Relaxed structures: Pnma Ca2Ge(100) on Fd-3m Si(111)

3 cells of Ca2Ge(100) on 10 of Si(111), with [011] along [2-31]; the film is strained by +3.1% and −4.8% in the plane and +0.9% along its normal. The learned potential PET-MAD placed the film on the substrate, for up to three pairs of terminations. DFT then relaxed up to 6 Å on each side of the interface, with the rest of the substrate held and the rest of the film rigid, and the same atoms of each slab alone.

The interface (72 Ca, 36 Ge, 10 H and 160 Si atoms), relaxed in r2SCAN+rVV10:
278
Lattice="-1.9202 9.9774 0 -11.5209 -6.6516 0 0 0 61.44" pbc="T T F"
H -11.509 -6.646 6.855
H -9.589 -3.32 6.855
H -5.749 -3.32 6.855
H -11.509 0.006 6.855
H -7.669 0.006 6.855
H -3.829 0.006 6.855
H -9.589 3.332 6.855
H -5.749 3.332 6.855
H -1.909 3.332 6.855
H -3.829 6.657 6.855
Si -11.512 -6.648 8.349
Si -9.592 -3.322 8.349
Si -5.752 -3.322 8.349
Si -11.512 0.004 8.349
Si -7.672 0.004 8.349
Si -3.832 0.004 8.349
Si -9.592 3.33 8.349
Si -5.752 3.33 8.349
Si -1.911 3.33 8.349
Si -3.832 6.656 8.349
Si -11.513 -2.215 9.105
Si -7.673 -2.215 9.105
Si -9.593 1.111 9.105
Si -5.753 1.111 9.105
Si -1.913 1.111 9.105
Si -11.513 4.437 9.105
Si -7.673 4.437 9.105
Si -3.833 4.437 9.105
Si -5.753 7.763 9.105
Si -1.913 7.763 9.105
Si -11.512 -2.214 11.454
Si -7.671 -2.214 11.454
Si -9.591 1.112 11.454
Si -5.751 1.112 11.454
Si -1.911 1.112 11.454
Si -11.512 4.438 11.454
Si -7.671 4.438 11.454
Si -3.831 4.438 11.454
Si -5.751 7.764 11.454
Si -1.911 7.764 11.454
Si -11.511 -4.431 12.233
Si -9.591 -1.106 12.233
Si -5.751 -1.106 12.233
Si -11.511 2.22 12.233
Si -7.671 2.22 12.233
Si -3.831 2.22 12.233
Si -9.591 5.546 12.233
Si -5.751 5.546 12.233
Si -1.911 5.546 12.233
Si -3.831 8.872 12.233
Si -11.521 -4.434 14.58
Si -7.681 -4.434 14.58
Si -9.601 -1.109 14.58
Si -5.76 -1.109 14.58
Si -1.92 -1.109 14.58
Si -11.521 2.217 14.58
Si -7.681 2.217 14.58
Si -3.84 2.217 14.58
Si -5.76 5.543 14.58
Si -1.92 5.543 14.58
Si -9.601 -3.326 15.364
Si -5.76 -3.326 15.364
Si -11.521 0 15.364
Si -7.681 0 15.364
Si -3.84 0 15.364
Si 0 0 15.364
Si -9.601 3.326 15.364
Si -5.76 3.326 15.364
Si -1.92 3.326 15.364
Si -3.84 6.652 15.364
Si -9.601 -3.326 17.716
Si -5.76 -3.326 17.716
Si -11.521 0 17.716
Si -7.681 0 17.716
Si -3.84 0 17.716
Si 0 0 17.716
Si -9.601 3.326 17.716
Si -5.76 3.326 17.716
Si -1.92 3.326 17.716
Si -3.84 6.652 17.716
Si -9.601 -5.543 18.5
Si -11.521 -2.217 18.5
Si -7.681 -2.217 18.5
Si -3.84 -2.217 18.5
Si -9.601 1.109 18.5
Si -5.76 1.109 18.5
Si -1.92 1.109 18.5
Si -7.681 4.434 18.5
Si -3.84 4.434 18.5
Si -1.92 7.76 18.5
Si -9.601 -5.543 20.851
Si -11.521 -2.217 20.851
Si -7.681 -2.217 20.851
Si -3.84 -2.217 20.851
Si -9.601 1.109 20.851
Si -5.76 1.109 20.851
Si -1.92 1.109 20.851
Si -7.681 4.434 20.851
Si -3.84 4.434 20.851
Si -1.92 7.76 20.851
Si -11.521 -4.434 21.635
Si -7.681 -4.434 21.635
Si -9.601 -1.109 21.635
Si -5.76 -1.109 21.635
Si -1.92 -1.109 21.635
Si -11.521 2.217 21.635
Si -7.681 2.217 21.635
Si -3.84 2.217 21.635
Si -5.76 5.543 21.635
Si -1.92 5.543 21.635
Si -11.521 -4.434 23.987
Si -7.681 -4.434 23.987
Si -9.601 -1.109 23.987
Si -5.76 -1.109 23.987
Si -1.92 -1.109 23.987
Si -11.521 2.217 23.987
Si -7.681 2.217 23.987
Si -3.84 2.217 23.987
Si -5.76 5.543 23.987
Si -1.92 5.543 23.987
Si -9.601 -3.326 24.771
Si -5.76 -3.326 24.771
Si -11.521 0 24.771
Si -7.681 0 24.771
Si -3.84 0 24.771
Si 0 0 24.771
Si -9.601 3.326 24.771
Si -5.76 3.326 24.771
Si -1.92 3.326 24.771
Si -3.84 6.652 24.771
Si -9.561 -3.292 27.113
Si -11.537 0.015 27.096
Si -3.856 -0.009 27.127
Si -0.005 0.003 27.103
Si -9.587 3.297 27.094
Si -5.759 3.312 27.139
Si -1.893 3.289 27.13
Si -3.875 6.662 27.138
Si -5.789 -3.31 27.164
Si -7.665 0.014 27.152
Si -11.494 -2.195 27.841
Si -11.498 4.442 27.781
Si -3.811 4.415 27.843
Si -9.618 1.084 27.901
Si -1.933 1.053 27.935
Si -7.694 4.425 27.887
Si -1.944 7.772 27.873
Si -7.686 -2.168 28.017
Si -3.877 -2.197 27.975
Si -5.732 1.109 27.998
Si -9.58 -5.493 30.077
Si -11.489 -2.132 30.161
Si -9.713 1.057 30.249
Si -7.765 4.372 30.214
Si -3.714 4.425 30.162
Si -1.934 7.781 30.211
Si -1.849 0.991 30.306
Si -3.922 -2.206 30.365
Si -7.75 -2.102 30.425
Si -5.712 1.12 30.406
Si -11.46 -4.376 30.815
Si -5.726 5.455 30.803
Si -7.786 -4.369 31.043
Si -11.572 2.327 30.974
Si -1.848 5.603 31.05
Si -7.82 2.11 31.093
Si -3.576 2.266 31.215
Si -3.858 8.666 31.297
Si -9.705 -1.039 31.375
Si -5.846 -1.037 31.41
Ca -5.821 3.163 32.627
Ca -7.561 6.306 32.731
Ca -0.152 0.487 32.935
Ca -9.79 3.553 33.026
Ca -11.947 -2.714 33.057
Ca -3.935 5.519 33.106
Ca -12.25 0.946 33.422
Ge -3.617 8.188 33.848
Ge -10.032 -0.847 33.912
Ge -3.008 2.786 33.89
Ge -6.271 -1.219 33.965
Ca -3.771 0.054 34.01
Ca -7.904 1.132 34.3
Ge -7.279 4.189 34.73
Ca -8.548 -3.104 35.211
Ge -11.858 3.66 35.286
Ca -6.39 6.619 35.916
Ca -1.969 5.276 35.991
Ca -0.882 1.663 36.175
Ca -5.129 2.799 36.204
Ca -9.329 3.741 36.576
Ca -10.42 0.338 36.715
Ca -3.389 8.367 36.761
Ca -6.141 -0.623 36.966
Ge -3.386 0.483 37.713
Ge -12.246 2.671 37.743
Ge -6.891 -3.394 37.873
Ge -11.371 -2.286 37.873
Ge -7.84 1.525 37.91
Ge -4.331 5.475 37.873
Ca -9.568 -4.484 38.592
Ca -2.528 3.276 38.592
Ca -7.008 4.385 38.592
Ca -4.052 -2.079 39.617
Ca -8.532 -0.971 39.617
Ca -1.491 6.79 39.617
Ca -0.935 0.51 39.922
Ca -5.415 1.619 39.922
Ca -9.896 2.728 39.922
Ca -6.939 -3.737 40.945
Ca -11.419 -2.628 40.945
Ca -4.378 5.132 40.945
Ge -9.614 -4.826 41.665
Ge -6.094 -0.946 41.715
Ge -10.574 0.162 41.715
Ge -2.574 2.934 41.665
Ge -7.054 4.043 41.665
Ge -3.534 7.922 41.715
Ca -3.418 0.144 42.436
Ca -7.899 1.252 42.436
Ca -12.379 2.361 42.436
Ca -8.934 -2.262 43.459
Ca -1.894 5.498 43.459
Ca -6.374 6.607 43.459
Ca -0.531 1.799 43.765
Ca -5.012 2.908 43.765
Ca -9.492 4.016 43.765
Ca -6.048 -0.605 44.788
Ca -10.528 0.503 44.788
Ca -3.488 8.264 44.788
Ge -3.371 0.484 45.507
Ge -7.851 1.592 45.507
Ge -12.332 2.701 45.507
Ge -6.891 -3.394 45.557
Ge -11.371 -2.286 45.557
Ge -4.331 5.475 45.557
Ca -9.568 -4.484 46.276
Ca -2.528 3.276 46.276
Ca -7.008 4.385 46.276
Ca -4.052 -2.079 47.3
Ca -8.532 -0.971 47.3
Ca -1.491 6.79 47.3
Ca -0.935 0.51 47.606
Ca -5.415 1.619 47.606
Ca -9.896 2.728 47.606
Ca -6.939 -3.737 48.629
Ca -11.419 -2.628 48.629
Ca -4.378 5.132 48.629
Ge -9.614 -4.826 49.348
Ge -2.574 2.934 49.348
Ge -7.054 4.043 49.348
Ge -6.094 -0.946 49.399
Ge -10.574 0.162 49.399
Ge -3.534 7.922 49.399
Ca -3.423 0.155 50.074
Ca -7.903 1.264 50.074
Ca -12.383 2.372 50.074
Ca -8.93 -2.24 51.151
Ca -1.889 5.52 51.151
Ca -6.37 6.629 51.151
Ca -0.51 1.809 51.512
Ca -4.99 2.918 51.512
Ca -9.47 4.026 51.512
Ca -6.028 -0.424 52.391
Ca -10.508 0.684 52.391
Ca -3.468 8.445 52.391
Ge -3.398 0.575 53.084
Ge -7.879 1.683 53.084
Ge -12.359 2.792 53.084
Ge -6.806 -3.266 53.496
Ge -11.287 -2.158 53.496
Ge -4.246 5.603 53.496
Ca -9.565 -4.594 54.174
Ca -2.524 3.167 54.174
Ca -7.005 4.275 54.174
Ca -4.098 -2.133 54.628
Ca -8.579 -1.025 54.628
Ca -1.538 6.735 54.628

The strained slab of Pnma Ca2Ge(100) alone (72 Ca and 36 Ge atoms), relaxed in r2SCAN+rVV10:
108
Lattice="-1.9202 9.9774 0 -11.5209 -6.6516 0 0 0 35.84" pbc="T T F"
Ca -0.863 0.64 6.903
Ca -5.344 1.748 6.903
Ca -9.824 2.857 6.903
Ca -6.932 -3.552 7.316
Ca -11.413 -2.443 7.316
Ca -4.372 5.317 7.316
Ge -9.681 -4.898 8.058
Ge -2.641 2.862 8.058
Ge -7.121 3.971 8.058
Ge -6.052 -0.987 8.459
Ge -10.532 0.122 8.459
Ge -3.492 7.882 8.459
Ca -3.428 -0.001 9.105
Ca -7.909 1.108 9.105
Ca -12.389 2.216 9.105
Ca -8.943 -2.245 9.976
Ca -1.902 5.515 9.976
Ca -6.383 6.624 9.976
Ca -0.516 1.829 10.377
Ca -4.997 2.937 10.377
Ca -9.477 4.046 10.377
Ca -6.031 -0.58 11.437
Ca -10.512 0.529 11.437
Ca -3.471 8.289 11.437
Ge -3.351 0.557 12.148
Ge -7.831 1.666 12.148
Ge -12.311 2.774 12.148
Ge -6.882 -3.361 12.171
Ge -11.363 -2.252 12.171
Ge -4.322 5.508 12.171
Ca -9.56 -4.451 12.891
Ca -2.519 3.31 12.891
Ca -7 4.418 12.891
Ca -4.043 -2.046 13.915
Ca -8.524 -0.937 13.915
Ca -1.483 6.823 13.915
Ca -0.926 0.544 14.221
Ca -5.407 1.652 14.221
Ca -9.887 2.761 14.221
Ca -6.93 -3.704 15.244
Ca -11.41 -2.595 15.244
Ca -4.37 5.165 15.244
Ge -9.606 -4.793 15.963
Ge -6.085 -0.913 16.014
Ge -10.566 0.196 16.014
Ge -2.565 2.968 15.963
Ge -7.046 4.076 15.963
Ge -3.525 7.956 16.014
Ca -3.41 0.177 16.735
Ca -7.89 1.286 16.735
Ca -12.37 2.394 16.735
Ca -8.926 -2.228 17.758
Ca -1.885 5.532 17.758
Ca -6.366 6.64 17.758
Ca -0.523 1.832 18.064
Ca -5.003 2.941 18.064
Ca -9.484 4.049 18.064
Ca -6.04 -0.572 19.087
Ca -10.52 0.537 19.087
Ca -3.479 8.297 19.087
Ge -3.362 0.517 19.806
Ge -7.843 1.626 19.806
Ge -12.323 2.734 19.806
Ge -6.882 -3.361 19.855
Ge -11.363 -2.252 19.855
Ge -4.322 5.508 19.855
Ca -9.56 -4.451 20.575
Ca -2.519 3.31 20.575
Ca -7 4.418 20.575
Ca -4.043 -2.046 21.599
Ca -8.524 -0.937 21.599
Ca -1.483 6.823 21.599
Ca -0.926 0.544 21.905
Ca -5.407 1.652 21.905
Ca -9.887 2.761 21.905
Ca -6.93 -3.704 22.928
Ca -11.41 -2.595 22.928
Ca -4.37 5.165 22.928
Ge -9.606 -4.793 23.647
Ge -2.565 2.968 23.647
Ge -7.046 4.076 23.647
Ge -6.085 -0.913 23.698
Ge -10.566 0.196 23.698
Ge -3.525 7.956 23.698
Ca -3.414 0.188 24.373
Ca -7.894 1.297 24.373
Ca -12.375 2.405 24.373
Ca -8.921 -2.207 25.45
Ca -1.881 5.554 25.45
Ca -6.361 6.662 25.45
Ca -0.501 1.842 25.81
Ca -4.981 2.951 25.81
Ca -9.462 4.06 25.81
Ca -6.02 -0.391 26.689
Ca -10.5 0.718 26.689
Ca -3.459 8.478 26.689
Ge -3.39 0.608 27.383
Ge -7.87 1.716 27.383
Ge -12.351 2.825 27.383
Ge -6.798 -3.233 27.794
Ge -11.278 -2.124 27.794
Ge -4.237 5.636 27.794
Ca -9.556 -4.56 28.473
Ca -2.516 3.2 28.473
Ca -6.996 4.309 28.473
Ca -4.09 -2.1 28.927
Ca -8.57 -0.991 28.927
Ca -1.529 6.769 28.927
